Relaxed structures: P4/nmm BaHfN2(001) on Pm-3m BaSnO3(100)

1 cell of BaHfN2(001) on 1 of BaSnO3(100), with [010] along [010]; the film is strained by +0.0% and +0.0% in the plane and +0.1% along its normal. The learned potential PET-MAD placed the film on the substrate, for up to three pairs of terminations. DFT then relaxed up to 6 Å on each side of the interface, with the rest of the substrate held and the rest of the film rigid, and the same atoms of each slab alone.

The interface (11 Ba, 6 Hf, 12 N, 15 O and 5 Sn atoms), relaxed in r2SCAN+rVV10:
49
Lattice="4.1233 0 0 0 4.1233 0 0 0 57.6" pbc="T T F"
O 2.059 2.06 7.24
Ba 0.001 4.122 7.365
O 0 2.06 9.301
Sn 2.061 2.059 9.279
O 2.062 4.122 9.301
O 2.061 2.062 11.35
Ba 4.121 4.12 11.379
O 2.062 0 13.414
O 0 2.062 13.414
Sn 2.062 2.062 13.414
Ba 0 0 15.475
O 2.062 2.062 15.475
O 2.062 0 17.537
O 0 2.062 17.537
Sn 2.062 2.062 17.537
Ba 0 0 19.598
O 2.062 2.062 19.598
O 2.062 0.001 21.652
O 0 2.062 21.652
Sn 2.062 2.062 21.66
Ba 0 0.001 23.686
O 2.062 2.063 23.72
O 2.062 0.002 25.741
O 0.001 2.063 25.741
Sn 2.062 2.063 25.801
Ba 0.001 0.002 27.636
N 2.062 2.064 27.946
Hf 2.063 2.065 29.901
N 2.063 0.003 30.624
N 0.001 2.065 30.624
Hf 0.001 0.003 31.331
N 0.001 0.004 33.306
Ba 2.063 2.066 33.526
Ba 0.001 0.004 36.061
N 2.063 2.066 36.281
Hf 2.063 2.066 38.262
N 2.063 0.004 38.979
N 0.001 2.065 38.976
Hf 0.001 0.004 39.693
N 0.001 0.004 41.674
Ba 2.063 2.066 41.895
Ba 0.001 0.004 44.429
N 2.063 2.066 44.65
Hf 2.065 2.066 46.627
N 2.064 0.003 47.336
N 0.002 2.065 47.335
Hf 0.001 0.003 48.056
N 0 0 50.018
Ba 2.067 2.063 50.361

The strained slab of P4/nmm BaHfN2(001) alone (6 Ba, 6 Hf and 12 N atoms), relaxed in r2SCAN+rVV10:
24
Lattice="4.1233 0 0 0 4.1233 0 0 0 35.84" pbc="T T F"
Ba 0.021 0.015 6.6
N 2.055 2.068 6.887
Hf 2.065 2.071 8.85
N 2.065 0.009 9.566
N 0.004 2.071 9.566
Hf 0.003 0.009 10.277
N 0.002 0.009 12.251
Ba 2.063 2.071 12.472
Ba 0.002 0.009 15.006
N 2.063 2.071 15.227
Hf 2.063 2.071 17.208
N 2.063 0.009 17.925
N 0.002 2.07 17.922
Hf 0.002 0.009 18.639
N 0.002 0.009 20.62
Ba 2.063 2.071 20.84
Ba 0.002 0.009 23.375
N 2.063 2.071 23.595
Hf 2.065 2.071 25.573
N 2.065 0.008 26.281
N 0.003 2.07 26.281
Hf 0.002 0.007 27.002
N 0 0.005 28.964
Ba 2.068 2.068 29.306
